Relaxed structures: Im-3m Cs(110) on Pm-3m RuAl(110)

1 cell of Cs(110) on 2 of RuAl(110), with [1-11] along [1-11]; the film is strained by −3.3% and −3.3% in the plane and +2.3% along its normal. The learned potential PET-MAD placed the film on the substrate, for up to three pairs of terminations. DFT then relaxed up to 6 Å on each side of the interface, with the rest of the substrate held and the rest of the film rigid, and the same atoms of each slab alone.

The interface (Al12Cs3Ru12), relaxed in r2SCAN+rVV10:
27
Lattice="2.9786 4.2124 0 -2.9786 4.2124 0 0 0 35.84" pbc="T T F"
Ru 0.003 2.103 6.798
Al -1.486 4.21 6.831
Al 1.493 4.21 6.831
Ru 0.003 6.316 6.798
Ru 0.002 4.208 8.903
Al -1.487 6.315 8.87
Al 1.491 6.315 8.87
Ru 0.002 8.421 8.903
Ru 0.001 2.105 10.973
Al -1.488 4.211 10.989
Al 1.491 4.211 10.989
Ru 0.002 6.317 10.973
Al -1.488 2.104 13.076
Ru -2.977 4.211 13.097
Ru 0.001 4.21 13.092
Al -1.488 6.317 13.076
Ru 0.001 2.096 15.165
Al -1.472 4.209 15.203
Al 1.475 4.209 15.202
Ru 0.001 6.322 15.165
Al -1.488 2.104 17.243
Al -1.489 6.315 17.242
Ru 0.002 4.211 17.312
Ru 0 8.423 17.274
Cs 0.006 8.396 20.269
Cs -0.038 3.407 24.588
Cs -0.036 7.618 29.04

The strained slab of Im-3m Cs(110) alone (Cs3), relaxed in r2SCAN+rVV10:
3
Lattice="2.9786 4.2124 0 -2.9786 4.2124 0 0 0 22.4" pbc="T T F"
Cs 0.021 7.667 6.745
Cs -0.041 3.385 11.204
Cs -0.039 7.596 15.655
